Relaxed structures: Fm-3m Al(100) on P-3m1 MgBe2N2(10-11)

8 cells of Al(100) on 4 of MgBe2N2(10-11), with [01-1] along [2-1-1-3]; the film is strained by +3.9% and +1.1% in the plane and −2.4% along its normal. The learned potential PET-MAD placed the film on the substrate, for up to three pairs of terminations. DFT then relaxed up to 6 Å on each side of the interface, with the rest of the substrate held and the rest of the film rigid, and the same atoms of each slab alone.

The interface (Al48Be56Mg28N56), relaxed in r2SCAN+rVV10:
188
Lattice="1.4686 5.6574 0 -10.2802 5.6574 0 0 0 40.32" pbc="T T F"
Be -2.939 2.039 6.81
Be -0.002 2.039 6.81
Be -7.345 7.697 6.81
Be -4.407 7.697 6.81
N -4.407 2.82 7.103
N -1.469 2.82 7.103
N -8.812 8.478 7.103
N -5.875 8.478 7.103
Mg -5.874 4.514 7.181
Mg -2.937 4.514 7.181
Mg 0 4.514 7.181
Mg -7.343 10.172 7.181
N -0.001 0.463 7.413
N -7.344 6.12 7.413
N -4.407 6.12 7.413
N -1.47 6.12 7.413
Be -1.47 1.197 7.958
Be -8.813 6.854 7.958
Be -5.876 6.854 7.958
Be -2.938 6.854 7.958
Be -4.406 3.163 8.852
Be -1.469 3.163 8.852
Be -8.812 8.821 8.852
Be -5.875 8.821 8.852
N -5.875 3.962 9.39
N -2.938 3.962 9.39
N 0 3.962 9.39
N -7.343 9.619 9.39
Mg -7.343 5.593 9.526
Mg -4.406 5.593 9.526
Mg -1.469 5.593 9.526
Mg -8.812 11.251 9.526
N -1.469 1.577 9.674
N -8.812 7.235 9.674
N -5.874 7.235 9.674
N -2.937 7.235 9.674
Be -2.938 2.381 10.195
Be 0 2.381 10.195
Be -7.343 8.039 10.195
Be -4.406 8.039 10.195
Be -5.874 4.302 11.115
Be -2.937 4.302 11.115
Be 0 4.302 11.115
Be -7.343 9.959 11.115
N -7.343 5.111 11.657
N -4.406 5.111 11.657
N -1.469 5.111 11.657
N -8.812 10.769 11.657
Mg -1.469 1.083 11.786
Mg -8.812 6.74 11.786
Mg -5.874 6.74 11.786
Mg -2.937 6.74 11.786
N -2.937 2.712 11.916
N 0 2.712 11.916
N -7.343 8.369 11.916
N -4.406 8.369 11.916
Be -4.406 3.521 12.457
Be -1.469 3.521 12.457
Be -8.812 9.178 12.457
Be -5.874 9.178 12.457
Be -7.343 5.446 13.387
Be -4.406 5.446 13.387
Be -1.469 5.446 13.387
Be -8.812 11.103 13.387
N -8.812 6.255 13.929
N -5.874 6.255 13.929
N -2.937 6.255 13.929
N 0 6.255 13.929
Mg -2.937 2.226 14.058
Mg 0 2.226 14.058
Mg -7.343 7.884 14.058
Mg -4.406 7.884 14.058
N -4.406 3.855 14.188
N -1.469 3.855 14.188
N -8.812 9.513 14.188
N -5.874 9.513 14.188
Be -5.874 4.665 14.73
Be -2.937 4.665 14.73
Be 0 4.665 14.73
Be -7.343 10.322 14.73
Be -1.469 0.932 15.659
Be -8.812 6.589 15.659
Be -5.874 6.589 15.659
Be -2.937 6.589 15.659
N -2.937 1.741 16.201
N 0 1.741 16.201
N -7.343 7.399 16.201
N -4.406 7.399 16.201
Mg -4.406 3.37 16.331
Mg -1.469 3.37 16.331
Mg -8.812 9.027 16.331
Mg -5.874 9.027 16.331
N -8.812 4.999 16.46
N -5.874 4.999 16.46
N -2.937 4.999 16.46
N 0 4.999 16.46
Be 0 0.151 17.002
Be -7.343 5.808 17.002
Be -4.406 5.808 17.002
Be -1.469 5.808 17.002
Be -2.941 2.072 17.929
Be -0.002 2.071 17.938
Be -7.34 7.728 17.936
Be -4.4 7.729 17.922
N -4.406 2.879 18.422
N -1.461 2.866 18.476
N -8.818 8.529 18.467
N -5.873 8.517 18.472
Mg -5.864 4.53 18.593
Mg -2.943 4.53 18.592
Mg -0.01 4.528 18.602
Mg -7.335 10.184 18.593
N -1.464 6.148 18.736
N -4.413 6.153 18.731
N 0.003 0.488 18.753
N -7.339 6.155 18.75
Be -1.473 1.277 19.274
Be -8.804 6.934 19.271
Be -5.863 6.93 19.258
Be -2.948 6.947 19.269
Be -4.404 3.25 20.113
Be -8.798 8.918 20.147
Be -1.505 3.266 20.176
Be -5.85 8.931 20.156
N -5.865 4.022 20.658
N -2.948 4.012 20.655
N -0.007 4.02 20.73
N -7.331 9.672 20.65
Mg -7.323 5.57 21.039
Mg -4.371 5.578 21.033
Mg -1.53 5.624 20.991
N -8.801 7.324 21.039
N -2.951 7.323 20.956
Mg -8.781 11.235 20.994
N -1.473 1.647 21.062
N -5.86 7.312 21.14
Be -3.017 2.496 21.438
Be 0.009 2.478 21.395
Be -7.343 8.188 21.425
Be -4.332 8.158 21.424
Al -1.352 1.449 23.098
Al -8.78 7.285 23.214
Al -5.966 7.321 23.234
Al -0.027 4.187 23.29
Al -7.431 10.027 23.597
Al -5.997 3.986 23.733
Al -3.167 3.308 23.895
Al -2.298 6.006 23.907
Al -6.995 5.873 25.486
Al -9.745 6.396 25.642
Al -4.275 5.059 25.678
Al -3.523 7.814 25.66
Al -6.238 8.607 25.722
Al -8.98 9.202 25.687
Al -2.149 1.46 25.78
Al -1.385 4.257 25.765
Al -0.421 2.523 27.736
Al -3.229 3.256 27.692
Al -5.968 3.984 27.69
Al 0.329 5.346 27.727
Al -2.456 6.066 27.722
Al -5.251 6.791 27.688
Al -7.985 7.486 27.702
Al -7.225 10.352 27.688
Al -2.181 1.48 29.695
Al -1.447 4.309 29.695
Al -4.201 5.016 29.695
Al -6.954 5.723 29.695
Al -9.708 6.43 29.695
Al -3.466 7.844 29.695
Al -6.22 8.552 29.695
Al -8.974 9.259 29.695
Al -0.438 2.541 31.667
Al -3.192 3.248 31.667
Al -5.946 3.955 31.667
Al 0.296 5.37 31.667
Al -2.458 6.077 31.667
Al -5.211 6.784 31.667
Al -7.965 7.491 31.667
Al -7.231 10.32 31.667
Al -2.184 1.477 33.658
Al -1.45 4.306 33.658
Al -4.203 5.013 33.658
Al -6.957 5.72 33.658
Al -9.711 6.427 33.658
Al -3.469 7.842 33.658
Al -6.223 8.549 33.658
Al -8.976 9.256 33.658

The strained slab of Fm-3m Al(100) alone (Al48), relaxed in r2SCAN+rVV10:
48
Lattice="1.4686 5.6574 0 -10.2802 5.6574 0 0 0 23.04" pbc="T T F"
Al -0.429 2.585 6.479
Al -3.183 3.292 6.479
Al -5.937 3.999 6.479
Al 0.305 5.413 6.479
Al -2.449 6.121 6.479
Al -5.202 6.828 6.479
Al -7.956 7.535 6.479
Al -7.222 10.364 6.48
Al -2.173 1.524 8.482
Al -1.439 4.353 8.482
Al -4.193 5.06 8.482
Al -6.946 5.767 8.482
Al -9.7 6.474 8.482
Al -3.458 7.889 8.482
Al -6.212 8.596 8.482
Al -8.966 9.303 8.482
Al -0.429 2.585 10.528
Al -3.183 3.292 10.528
Al -5.936 3.999 10.528
Al 0.305 5.414 10.528
Al -2.449 6.121 10.528
Al -5.202 6.828 10.528
Al -7.956 7.535 10.528
Al -7.221 10.364 10.528
Al -2.173 1.524 12.509
Al -1.439 4.353 12.509
Al -4.192 5.06 12.509
Al -6.946 5.767 12.509
Al -9.7 6.474 12.509
Al -3.458 7.889 12.509
Al -6.212 8.596 12.509
Al -8.965 9.303 12.509
Al -0.43 2.585 14.481
Al -3.184 3.292 14.481
Al -5.937 4 14.481
Al 0.304 5.414 14.481
Al -2.449 6.121 14.481
Al -5.203 6.828 14.481
Al -7.957 7.536 14.481
Al -7.222 10.364 14.481
Al -2.176 1.522 16.471
Al -1.441 4.35 16.471
Al -4.195 5.058 16.471
Al -6.949 5.765 16.471
Al -9.702 6.472 16.471
Al -3.461 7.886 16.471
Al -6.214 8.593 16.471
Al -8.968 9.3 16.471
